Trigonal BaGa2PbO6 from first principles

This crystal was derived from BaB2PbO6 (R-3; itself a constructed crystal) by replacing B by Ga.

The geometry is from HSE06 (our DFT code, 420 eV cutoff) under symmetry constraints. Values from r2SCAN (our DFT code), the machine-learned potential MACE-MPA-0 and r2SCAN+rVV10 (our DFT code) follow a separate relaxation.

Computing times, on virtual CPUs of a shared AMD EPYC server
Method | k-points | One run
HSE06 (our DFT code) | 6×6×6 | 40 s on 4 CPUs
r2SCAN (our DFT code) | 6×6×6 | 54 s on 1 CPU
r2SCAN+rVV10 (our DFT code) | 6×6×6 | 36 s on 1 CPU
mTASK (VASP) | 6×6×6 | not given
HISS (our DFT code) | 3×3×3 | 41 s on 1 CPU
HSE06+BSE (VASP) | 6×6×6 | not given
MACE-MPA-0 | n/a | under 1 s on 1 CPU
One run is the wall time to compute the 10-atom cell from scratch, at fixed geometry with those k-points, plus any analysis of its bands, orbitals and charges, which differs between methods. Semilocal runs correct the energies, forces and stresses of HISS (our DFT code) for a coarse k-mesh, and a single run's time leaves them out. The time of a method with +BSE in its name includes its semilocal bands and screening, but not the run whose gap it borrows.

An atom moved by 1.1 Å as the cell relaxed, so its bonds may not be those that it was built with. Spin-orbit coupling is left out of the properties listed below, though the crystal holds Pb.

The crystal is trigonal, R-3 (No. 148, hexagonal axes), with a = 5.318 Å, c = 18.942 Å. Its sites are Ga 6c (0, 0, 0.1757); O 18f (0.3398, 0.0241, 0.2225); Ba 3a (0, 0, 0); Pb 3b (0, 0, 1/2). Pb has 6 O at 2.16 Å.

Property | HSE06 | r2SCAN | MACE-MPA-0 | r2SCAN+rVV10
Band gap (eV) | 3.78 | 2.77 | n/a | 2.76
Formation energy (eV/atom) | −1.796 | −1.953 | −1.904 | −1.999
Volume per atom (Å³) | 15.46 | 15.59 | 16.23 | 15.43
Bulk modulus (GPa) | n/a | n/a | 90 | n/a
Harmonic-mean electron mass (m_e) | n/a | 0.395 | n/a | 0.385
Shear modulus (GPa) | n/a | n/a | 34 | n/a
Debye temperature from elasticity (K) | n/a | n/a | 315 | n/a
Highest TO phonon at Γ (cm⁻¹) | 573 | 562 | 516 | n/a

In HSE06 the gap is indirect. mTASK in the program VASP disagrees on the harmonic-mean electron mass, giving 0.535 m_e. Excitons were added by the Bethe-Salpeter equation (HSE06+BSE, in VASP), on r2SCAN bands moved rigidly to the gap of HSE06. In tests, such excitons' binding energies lay 10 to 90% above those of published calculations. The ions are held still. In a polar crystal their screening weakens the real binding, at times severalfold if it is well under 1 eV. The equation's k-mesh and limited bands can put its refractive index 5% off, or 10% near the absorption edge. HSE06's gap is often 1 to 3 eV too narrow in a wide-gap crystal, and about 1 eV in a thin film, which puts the excitons too low by as much, and an index up to 15% too high. In HSE06+BSE, the lowest direct exciton's binding energy is 0.57 eV, the lowest bright exciton's energy is 3.37 eV and the mean refractive index at 589 nm is 1.99. The binding energy counts from the smallest direct gap, and that exciton is bright.

At 0 K, HSE06 finds no imaginary vibration at the zone centre.